Relaxed structures: InAs0.9375Sb0.0625/In0.8125Al0.1875As on InAs(001)

Each layer is strained to the substrate's lattice, and an alloy is one quasirandom cell.

A superlattice of the two layers (Al5As47In43Sb), relaxed in r2SCAN:
96
Lattice="8.6069 0 0 0 8.6069 0 0 0 36.1755" pbc="T T T"
In 4.325 4.336 0.801
In 8.583 4.332 0.793
In 4.325 8.579 0.795
In 8.584 8.576 0.751
As 2.151 4.332 2.295
As 6.455 4.313 2.346
As 2.143 8.577 2.279
As 6.465 8.596 2.328
In 2.161 2.147 3.789
In 6.447 2.146 3.841
In 2.149 6.459 3.855
In 6.458 6.459 3.872
As 0.014 2.151 5.322
As 4.29 2.149 5.364
As 0.005 6.456 5.391
As 4.299 6.457 5.39
In 0.005 0.03 6.877
In 4.299 0.005 6.913
In 0.005 4.273 6.876
In 4.299 4.297 6.912
As 2.134 0.025 8.425
As 6.474 0.025 8.418
As 2.132 4.279 8.428
As 6.475 4.278 8.422
In 2.06 6.458 9.909
In 6.546 6.458 9.908
In 2.146 2.149 9.997
In 6.461 2.149 9.995
As 0.001 2.141 11.536
As 4.303 2.15 11.524
As 0.001 6.466 11.542
Sb 4.301 6.457 11.532
In 0.004 0.009 13.101
In 4.298 4.209 13.148
In 0.004 4.296 13.059
In 4.299 0.095 13.154
As 2.127 4.271 14.637
As 6.479 4.279 14.616
As 2.148 0.034 14.673
As 6.458 0.025 14.653
In 2.174 6.44 16.14
In 6.434 6.439 16.129
In 2.148 2.169 16.234
In 6.461 2.168 16.188
As 8.602 6.469 17.624
As 8.584 2.138 17.73
As 4.308 6.351 17.7
As 4.328 2.256 17.758
Al 4.325 4.328 19.143
In 4.327 8.584 19.147
In 8.579 4.34 19.163
In 8.576 8.569 19.215
As 2.257 4.313 20.515
As 6.344 4.414 20.617
As 2.176 8.602 20.652
As 6.421 8.498 20.752
In 2.198 2.196 22.091
In 6.413 2.191 22.096
In 2.196 6.414 22.107
Al 6.411 6.416 22.113
As 0.004 2.158 23.546
As 8.508 6.439 23.464
As 4.404 6.349 23.597
As 4.304 2.252 23.675
Al 4.321 4.317 25.041
In 8.592 4.319 25.033
In 4.319 8.587 25.047
In 8.59 8.583 25.035
As 2.255 4.314 26.429
As 6.352 4.301 26.456
As 6.447 0.001 26.581
As 2.159 8.601 26.552
In 2.196 2.196 28.035
In 6.417 2.194 28.042
In 2.195 6.415 28.027
In 6.413 6.413 28.033
As 8.601 2.172 29.513
As 0.001 6.433 29.48
As 4.316 2.257 29.644
As 4.303 6.351 29.617
Al 4.32 4.321 31.044
In 8.586 4.321 31.036
In 4.322 8.593 31.04
In 8.583 8.588 30.996
As 2.251 4.305 32.414
As 2.137 0.002 32.494
As 6.353 4.403 32.501
As 6.464 8.508 32.58
In 2.168 2.176 33.97
In 6.439 2.172 33.966
In 2.172 6.435 33.97
Al 6.438 6.437 33.958
As 8.502 6.431 35.36
As 4.412 6.457 35.398
As 4.305 2.153 35.501
As 8.605 2.171 35.466
